Relaxed structures: I4mm Pb2ZrTiO6(110) [perovskite (100)] on P4mm BaTiO3(100)

1 cell of Pb2ZrTiO6(110) on 2 of BaTiO3(100), with [1-1-1] along [011]; the film is strained by −1.1% and −2.5% in the plane and +1.8% along its normal. The learned potential PET-MAD placed the film on the substrate, for up to three pairs of terminations. DFT then relaxed up to 6 Å on each side of the interface, with the rest of the substrate held and the rest of the film rigid, and the same atoms of each slab alone.

The interface (10 Ba, 60 O, 10 Pb, 15 Ti and 5 Zr atoms), relaxed in r2SCAN+rVV10:
100
Lattice="3.9762 4.0379 0 -3.9762 4.0379 0 0 0 51.84" pbc="T T F"
O 0.096 1.929 6.773
O -1.941 3.887 6.795
O 2.035 3.887 6.795
O 0.096 5.967 6.773
Ti -2.064 2.096 6.906
Ti 1.912 2.096 6.906
Ba -0.019 4.047 8.706
Ba 3.957 4.047 8.706
O -1.966 6.004 8.786
O 2.011 6.004 8.786
O 0.048 1.962 10.773
Ti -2.057 2.101 10.791
Ti 1.919 2.101 10.791
O -1.969 3.935 10.776
O 2.007 3.935 10.776
O 0.048 6 10.773
Ba 0 0.013 12.759
Ba 0 4.051 12.759
O -1.988 6.012 12.759
O 1.988 6.012 12.759
O 0 1.974 14.747
Ti -1.988 2.087 14.747
Ti 1.988 2.087 14.747
O -1.988 3.953 14.747
O 1.988 3.953 14.747
O 0 6.012 14.747
Ba 0 0.013 16.735
Ba 0 4.051 16.735
O -1.988 6.012 16.735
O 1.988 6.012 16.735
O 0 1.974 18.723
Ti -1.988 2.087 18.723
Ti 1.988 2.087 18.723
O -1.988 3.953 18.723
O 1.988 3.953 18.723
O 0 6.012 18.723
Ba -0.009 0.015 20.704
Ba -0.009 4.051 20.704
O -1.981 6.009 20.707
O 1.998 6.008 20.703
O 0.037 1.969 22.705
Ti -2.045 2.095 22.688
Ti 1.935 2.096 22.706
O -1.978 3.946 22.701
O 2.001 3.944 22.695
O 0.032 6.004 22.696
O 1.991 6.004 24.649
Ba -0.006 0.007 24.684
Ba -0.01 4.044 24.69
O -1.97 6.027 24.696
O 0.06 1.903 26.728
Ti 2.004 2.045 26.72
O 1.952 3.926 26.738
O -1.995 4.057 26.718
Zr -1.977 2.052 26.771
O -0.07 5.986 26.774
Pb 0.091 0.235 28.737
O -2.084 5.943 28.724
Pb 0.144 4.221 28.824
O 2.029 5.877 28.855
O -0.054 1.636 30.845
Ti -1.927 2.06 30.827
O -1.78 3.894 30.812
O 1.705 4.018 30.824
Zr -1.938 6.09 30.806
O 0.08 6.111 30.777
Pb 0.173 4.244 32.816
O 1.931 5.895 32.795
Pb 0.175 0.204 32.893
O -2.035 5.889 32.903
O 0.057 1.815 34.889
Zr -1.94 2.046 34.898
O 1.909 3.888 34.889
O -2.074 4.02 34.896
O -0.07 5.881 34.898
Ti -1.926 6.08 34.898
Pb 0.173 0.206 36.907
O -2.045 5.895 36.886
Pb 0.175 4.242 36.984
O 1.941 5.889 36.994
O -0.07 1.843 38.989
Ti -1.926 2.042 38.989
O -2.067 3.889 38.98
O 1.902 4.02 38.987
O 0.058 5.852 38.98
Zr -1.94 6.084 38.988
Pb 0.11 0.19 40.986
Pb 0.172 4.172 40.952
O 1.95 5.895 40.978
O -2.073 5.896 41.087
O 0.031 1.438 43.007
O 1.488 3.911 42.977
Zr -1.945 2.073 43.086
Ti -1.924 6.091 43.12
O -1.633 4.051 43.229
O -0.074 6.362 43.175
Pb 0.165 0.328 45.043
O 1.671 2.139 44.966
Pb 0.371 4.089 45.05
O 2.152 5.577 45.072

The strained slab of I4mm Pb2ZrTiO6(110) [perovskite (100)] alone (30 O, 10 Pb, 5 Ti and 5 Zr atoms), relaxed in r2SCAN+rVV10:
50
Lattice="3.9762 4.0379 0 -3.9762 4.0379 0 0 0 32" pbc="T T F"
O 0.101 1.922 6.796
Zr -1.926 2.039 6.942
O -1.998 4.056 6.912
O -0.05 5.995 6.883
O 2.009 3.922 6.955
Ti -1.949 6.062 7.05
Pb -3.89 4.096 8.62
Pb 0.156 4.166 8.872
O -2.039 5.969 8.863
O 2.017 5.963 8.918
O -1.797 3.89 10.95
O 1.738 4.018 10.911
O 0.08 6.082 10.907
O -0.056 1.682 10.981
Ti -1.909 2.049 10.958
Zr -1.937 6.074 10.967
Pb 0.176 4.239 12.936
O 1.934 5.891 12.915
Pb 0.178 0.2 13.013
O -2.033 5.885 13.023
O 0.06 1.81 15.009
Zr -1.937 2.042 15.018
O 1.912 3.884 15.009
O -2.071 4.016 15.016
O -0.067 5.877 15.018
Ti -1.923 6.076 15.018
Pb 0.176 0.201 17.027
O -2.042 5.891 17.006
Pb 0.178 4.238 17.104
O 1.944 5.885 17.114
O -0.067 1.839 19.109
Ti -1.923 2.038 19.109
O -2.064 3.884 19.1
O 1.905 4.016 19.107
O 0.06 5.848 19.1
Zr -1.937 6.079 19.109
Pb 0.112 0.185 21.106
Pb 0.175 4.168 21.072
O 1.953 5.891 21.098
O -2.071 5.892 21.207
O 0.033 1.434 23.127
O 1.491 3.907 23.098
Zr -1.943 2.069 23.206
Ti -1.922 6.087 23.241
O -1.63 4.047 23.349
O -0.071 6.358 23.296
O 1.673 2.135 25.087
Pb 0.167 0.323 25.163
Pb 0.373 4.085 25.17
O 2.155 5.573 25.192

The interface (10 Ba, 60 O, 10 Pb, 15 Ti and 5 Zr atoms), relaxed in r2SCAN+rVV10:
100
Lattice="3.9762 4.0379 0 -3.9762 4.0379 0 0 0 51.84" pbc="T T F"
O -1.995 6.006 6.73
O 1.981 6.006 6.73
Ba 0.01 0.02 6.775
Ba 0.01 4.058 6.775
O -0.008 1.98 8.641
Ti -1.972 2.074 8.623
Ti 2.004 2.074 8.623
O -1.99 3.969 8.633
O 1.986 3.969 8.633
O -0.008 6.018 8.641
Ba 0.004 0.014 10.68
Ba 0.004 4.052 10.68
O -1.99 6.01 10.67
O 1.986 6.01 10.67
O 0 1.974 12.641
Ti -1.988 2.087 12.641
Ti 1.988 2.087 12.641
O -1.988 3.953 12.641
O 1.988 3.953 12.641
O 0 6.012 12.641
Ba 0 0.013 14.629
Ba 0 4.051 14.629
O -1.988 6.012 14.629
O 1.988 6.012 14.629
O 0 1.974 16.617
Ti -1.988 2.087 16.617
Ti 1.988 2.087 16.617
O -1.988 3.953 16.617
O 1.988 3.953 16.617
O 0 6.012 16.617
Ba 0 0.013 18.605
Ba 0 4.051 18.605
O -1.988 6.012 18.605
O 1.988 6.012 18.605
O 0.042 1.97 20.585
Ti -2.058 2.1 20.591
Ti 1.917 2.087 20.588
O 2.001 3.944 20.612
O -1.974 3.952 20.595
O 0.045 6.008 20.585
O -1.954 2.008 22.577
Ba -0.025 4.034 22.614
Ba 3.917 4.033 22.599
O -1.953 5.996 22.574
O 0.083 1.987 24.435
O 0.086 6.064 24.435
Ti 1.832 1.96 24.529
Ti 1.834 6.074 24.537
O -1.916 4.019 24.739
O 2.027 4.025 24.686
O -1.855 2.073 26.514
O -1.857 5.992 26.491
Ti -1.721 3.995 26.791
Zr 2.257 3.983 26.79
O -3.72 4.078 27.046
O 0.099 4.061 27.018
Pb 0.24 1.703 28.797
O -1.814 4.236 28.773
O 2.165 4.221 28.884
Pb 0.254 5.746 28.856
O 0.124 0.299 30.868
Zr -1.772 3.972 30.867
Ti 2.213 3.976 30.874
O 0.251 4.076 30.854
O 1.98 6.055 30.886
O -1.686 6.188 30.88
O 2.11 4.176 32.843
Pb 0.354 1.791 32.941
Pb 0.352 5.827 32.864
O -1.856 4.182 32.951
O -1.888 2.145 34.937
Ti -1.747 3.991 34.946
Zr 2.215 3.987 34.945
O -3.74 4.219 34.937
O 0.109 4.19 34.946
O -1.895 6.051 34.944
O -1.866 4.176 36.934
Pb 0.352 1.79 36.955
O 2.12 4.182 37.042
Pb 0.354 5.829 37.032
O 0.109 0.152 39.037
O -1.895 2.013 39.035
O 2.088 2.145 39.028
Zr -1.761 3.987 39.036
Ti 2.229 3.991 39.036
O 0.236 4.219 39.028
Pb 0.289 1.806 41.034
O 2.129 4.176 41.026
Pb 0.351 5.899 41
O -1.895 4.175 41.134
O 1.667 6.16 43.025
O 0.21 0.557 43.054
Zr 2.21 3.96 43.133
O 0.105 3.709 43.223
Ti -1.745 3.98 43.168
O -1.454 6.02 43.277
O -2.126 3.894 45.014
Pb 0.343 1.668 45.09
O 2.331 4.494 45.119
Pb 0.549 5.982 45.098

The interface (10 Ba, 60 O, 10 Pb, 15 Ti and 5 Zr atoms), relaxed in r2SCAN+rVV10:
100
Lattice="3.9762 4.0379 0 -3.9762 4.0379 0 0 0 51.2" pbc="T T F"
O -1.995 6.006 6.529
O 1.981 6.006 6.529
Ba 0.01 0.02 6.575
Ba 0.01 4.058 6.575
O -0.008 1.98 8.44
Ti -1.972 2.074 8.422
Ti 2.004 2.074 8.422
O -1.99 3.969 8.432
O 1.986 3.969 8.432
O -0.008 6.018 8.44
Ba 0.004 0.014 10.48
Ba 0.004 4.052 10.48
O -1.99 6.01 10.47
O 1.986 6.01 10.47
O 0 1.974 12.44
Ti -1.988 2.087 12.44
Ti 1.988 2.087 12.44
O -1.988 3.953 12.44
O 1.988 3.953 12.44
O 0 6.012 12.44
Ba 0 0.013 14.428
Ba 0 4.051 14.428
O -1.988 6.012 14.428
O 1.988 6.012 14.428
O 0 1.974 16.416
Ti -1.988 2.087 16.416
Ti 1.988 2.087 16.416
O -1.988 3.953 16.416
O 1.988 3.953 16.416
O 0 6.012 16.416
Ba 0 0.013 18.404
Ba 0 4.051 18.404
O -1.988 6.012 18.404
O 1.988 6.012 18.404
O 0.034 1.969 20.395
Ti -2.037 2.098 20.398
Ti 1.94 2.096 20.389
O -1.975 3.945 20.393
O 2.001 3.943 20.391
O 0.031 6.007 20.392
Ba -0.002 0.019 22.377
Ba 0.005 4.055 22.382
O -1.982 6.008 22.376
O 1.987 6.005 22.378
O -2.003 3.939 24.343
O -0.032 1.923 24.366
Ti -1.935 2.133 24.378
Ti 2.047 2.108 24.355
O 1.964 3.932 24.374
O -0.021 5.977 24.386
Pb 0.028 0.26 26.284
Pb 0.139 4.288 26.325
O -2.059 5.894 26.275
O 1.99 5.918 26.329
Ti -1.949 2.092 28.341
O 1.765 4.04 28.339
O 0.069 6.071 28.326
O -0.069 1.708 28.351
Zr 2.021 2.068 28.356
O -1.847 3.915 28.381
Pb 0.171 4.239 30.332
O 1.955 5.905 30.315
Pb 0.116 0.245 30.424
O -2.072 5.96 30.438
O 0.038 1.855 32.402
Zr -1.959 2.086 32.411
Ti 2.031 2.083 32.411
O 1.89 3.929 32.402
O -2.093 4.061 32.409
O -0.089 5.922 32.411
Pb 0.154 0.246 34.42
O -2.064 5.936 34.399
Pb 0.156 4.283 34.497
O 1.922 5.929 34.507
O -0.089 1.884 36.502
Ti -1.945 2.083 36.502
Zr 2.017 2.086 36.502
O -2.086 3.929 36.493
O 1.883 4.061 36.5
O 0.038 5.893 36.493
Pb 0.154 4.284 38.511
O 1.912 5.936 38.49
Pb 0.156 0.245 38.588
O -2.054 5.929 38.598
Zr -1.962 2.08 40.551
O 0.056 2.059 40.573
Ti 2.042 2.105 40.556
O 2.137 3.934 40.553
O -2.256 4.058 40.606
O -0.082 5.776 40.55
Pb 0.15 0.181 42.615
O -2.02 6.007 42.599
O 1.952 6.007 42.649
Pb 0.06 4.17 42.918
Ti -1.954 2.076 44.464
Zr 2.019 2.099 44.574
O -1.988 3.968 44.563
O 1.945 4.107 44.622
O -0.076 2 44.677
O 0.075 6.011 44.679

The strained slab of I4mm Pb2ZrTiO6(110) [perovskite (100)] alone (30 O, 10 Pb, 5 Ti and 5 Zr atoms), relaxed in r2SCAN+rVV10:
50
Lattice="3.9762 4.0379 0 -3.9762 4.0379 0 0 0 32" pbc="T T F"
Pb 0.096 0.362 6.838
O 1.56 2.135 6.824
Pb 0.347 4.151 6.876
O 2.159 5.708 6.939
O -1.586 3.914 8.712
O 0.094 6.342 8.703
Ti -1.925 2.071 8.776
Zr -1.907 6.068 8.82
O -0.047 1.449 8.917
O 1.51 4.009 8.883
O 1.948 5.891 10.808
O 1.894 1.931 10.922
Pb 0.2 4.155 10.902
Pb 0.094 0.204 10.954
O 0.039 1.848 12.906
Zr -1.958 2.08 12.914
Ti 2.032 2.076 12.914
O 1.891 3.922 12.906
O -2.092 4.054 12.912
O -0.088 5.915 12.915
Pb 0.155 0.24 14.924
O -2.063 5.929 14.902
Pb 0.157 4.276 15.001
O 1.923 5.923 15.011
O -0.088 1.877 17.006
Ti -1.944 2.076 17.005
Zr 2.018 2.08 17.005
O -2.085 3.922 16.997
O 1.884 4.054 17.003
O 0.039 5.886 16.997
Pb 0.155 4.277 19.014
O 1.913 5.929 18.993
Pb 0.157 0.238 19.092
O -2.053 5.923 19.102
Zr -1.961 2.073 21.055
O 0.058 2.052 21.077
Ti 2.043 2.098 21.059
O 2.139 3.927 21.056
O -2.255 4.052 21.11
O -0.081 5.769 21.054
Pb 0.152 0.174 23.119
O -2.019 6 23.103
O 1.954 6.001 23.153
Pb 0.061 4.163 23.421
Ti -1.953 2.069 24.968
Zr 2.02 2.092 25.078
O -1.986 3.961 25.067
O 1.946 4.1 25.125
O -0.075 1.993 25.18
O 0.076 6.004 25.183
